Relaxed surfaces of YCuO2 (R-3m)

Miller indices refer to the conventional cell with roughly a = 3.5 Å, c = 17.0 Å. A slab's termination, or an adsorbate's site, needn't be the most stable one. Unless it was free, the lattice is the bulk crystal's, which may come from another functional.

A (01-12) slab (5 Cu, 10 O and 5 Y atoms), relaxed in r2SCAN:
20
Lattice="3.5327 0 0 0 6.0226 0 0 0 28.0395" pbc="T T F"
O 0 0.268 7.788
Cu 0 1.969 8.36
Y 1.766 5.163 8.37
O 0 3.71 8.842
O 1.766 5.229 10.566
Y 0 3.875 11.115
Cu 1.766 0.911 11.168
O 1.766 2.611 11.766
O 0 4.224 13.388
Y 1.766 2.914 14.02
Cu 0 5.926 14.02
O 0 1.605 14.651
O 1.766 3.217 16.273
Y 0 1.953 16.924
Cu 1.766 4.918 16.871
O 1.766 0.599 17.474
O 0 2.118 19.197
Y 1.766 0.665 19.67
Cu 0 3.86 19.679
O 0 5.56 20.252
